Relaxed surfaces of Ga3AlAs4 (P-43m)

Miller indices refer to the conventional cell with roughly a = 5.8 Å. A slab's termination, or an adsorbate's site, needn't be the most stable one. Unless it was free, the lattice is the bulk crystal's, which may come from another functional.

A (110) slab (3 Al, 12 As and 9 Ga atoms), relaxed in r2SCAN+rVV10 with the first 8 atoms held:
24
Lattice="5.6516 0 0 0 7.9926 0 0 0 23.9321" pbc="T T F"
Ga 0 0 10.966
As 4.24 2 10.966
Al 0 3.996 10.966
As 4.24 5.993 10.966
As 1.412 0 12.966
Ga 2.826 1.998 12.964
As 1.412 3.996 12.963
Ga 2.826 5.994 12.964
As 4.07 2.003 6.74
As 4.07 5.989 6.74
Al 5.253 0 7.405
Ga 5.264 3.996 7.401
Ga 2.871 1.995 8.9
Ga 2.871 5.997 8.9
As 1.442 0 8.968
As 1.445 3.996 8.977
Al 0.047 0 15.038
As 4.277 1.998 14.95
Ga 0.044 3.996 15.027
As 4.277 5.995 14.95
Ga 2.436 2.006 16.509
Ga 2.436 5.987 16.509
As 1.266 0 17.178
As 1.247 3.996 17.189

A (100) slab (3 Al, 12 As and 9 Ga atoms), relaxed in r2SCAN+rVV10:
24
Lattice="5.6516 0 0 0 5.6516 0 0 0 30.8949" pbc="T T F"
Ga 2.826 0 8.134
As 4.434 1.613 8.262
As 1.218 4.039 8.262
Al 0 0 9.76
Ga 2.826 2.826 9.789
As 1.407 1.404 11.21
As 4.244 4.247 11.21
Ga 2.826 0 12.624
Ga 0 2.826 12.62
As 4.24 1.413 14.037
As 1.412 4.239 14.037
Al 0 0 15.447
Ga 2.826 2.826 15.447
As 1.413 1.412 16.858
As 4.239 4.24 16.858
Ga 2.826 0 18.275
Ga 0 2.826 18.271
As 4.247 1.407 19.685
As 1.404 4.244 19.685
Al 0 0 21.135
Ga 2.826 2.826 21.106
As 1.613 1.218 22.633
As 4.039 4.434 22.633
Ga 0 2.826 22.761

A (310) slab (6 Al, 24 As and 18 Ga atoms), relaxed in r2SCAN+rVV10 with the first 24 atoms held:
48
Lattice="5.6516 0 0 0 17.872 0 0 0 27.344" pbc="T T F"
As 1.412 0.894 11.437
Ga 0 5.362 11.438
As 1.412 9.829 11.439
Al 0 14.298 11.438
Ga 2.826 2.681 12.332
As 4.24 7.15 12.332
Ga 2.826 11.617 12.332
As 4.24 16.084 12.331
Ga 0 0 13.225
As 1.412 4.467 13.226
Al 0 8.936 13.225
As 1.412 13.405 13.224
As 4.24 1.788 14.119
Ga 2.826 6.255 14.119
As 4.24 10.722 14.118
Ga 2.826 15.191 14.119
Al 0 3.574 15.012
As 1.412 8.043 15.011
Ga 0 12.51 15.012
As 1.412 16.978 15.014
Ga 2.826 0.894 15.906
As 4.24 5.36 15.905
Ga 2.826 9.83 15.906
As 4.24 14.299 15.907
As 1.166 2.866 7.729
Ga 2.796 1.295 8.12
As 4.386 17.62 8.67
Ga 2.374 4.37 9.252
As 1.155 6.393 9.47
As 1.215 15.313 9.489
Al 5.605 1.707 9.623
Ga 2.845 13.741 9.883
As 4.251 3.55 10.535
As 4.47 12.266 10.52
Ga 2.798 16.943 10.535
Ga 2.451 7.798 10.927
Ga 5.283 7.389 16.432
As 1.639 2.929 16.825
As 1.407 11.626 16.819
Al 5.627 16.123 16.824
Ga 0.016 1.449 17.462
Ga 2.765 13.48 17.698
As 3.971 8.789 17.874
As 4.041 17.748 17.864
Al 5.171 10.828 18.109
As 1.557 15.437 18.677
Ga 5.609 13.895 19.23
As 3.976 12.334 19.63

A (110) slab (5 Al, 20 As and 15 Ga atoms), relaxed in r2SCAN+rVV10 with the first 16 atoms held:
40
Lattice="5.6516 0 0 0 7.9926 0 0 0 31.9247" pbc="T T F"
As 1.412 0 12.966
Ga 2.826 1.998 12.964
As 1.412 3.996 12.963
Ga 2.826 5.994 12.964
Al 0 0 14.963
As 4.24 1.997 14.963
Ga 0 3.996 14.963
As 4.24 5.996 14.963
As 1.412 0 16.959
Ga 2.826 1.998 16.961
As 1.412 3.996 16.962
Ga 2.826 5.994 16.961
Ga 0 0 18.959
As 4.24 2 18.959
Al 0 3.996 18.959
As 4.24 5.993 18.959
As 4.059 2.003 6.728
As 4.059 5.989 6.728
Al 5.236 0 7.404
Ga 5.246 3.996 7.4
Ga 2.848 1.996 8.88
Ga 2.848 5.997 8.88
As 1.423 0 8.971
As 1.426 3.996 8.979
As 4.219 2 10.945
As 4.219 5.993 10.945
Ga 5.642 0 10.981
Al 5.645 3.996 10.98
Ga 2.815 1.995 20.938
Ga 2.815 5.998 20.938
As 1.385 0 20.985
As 1.395 3.996 20.975
As 4.258 1.997 22.938
As 4.258 5.996 22.938
Ga 0.022 3.996 23.036
Al 0.026 0 23.056
Ga 2.422 2.009 24.503
Ga 2.422 5.983 24.503
As 1.263 0 25.185
As 1.232 3.996 25.193
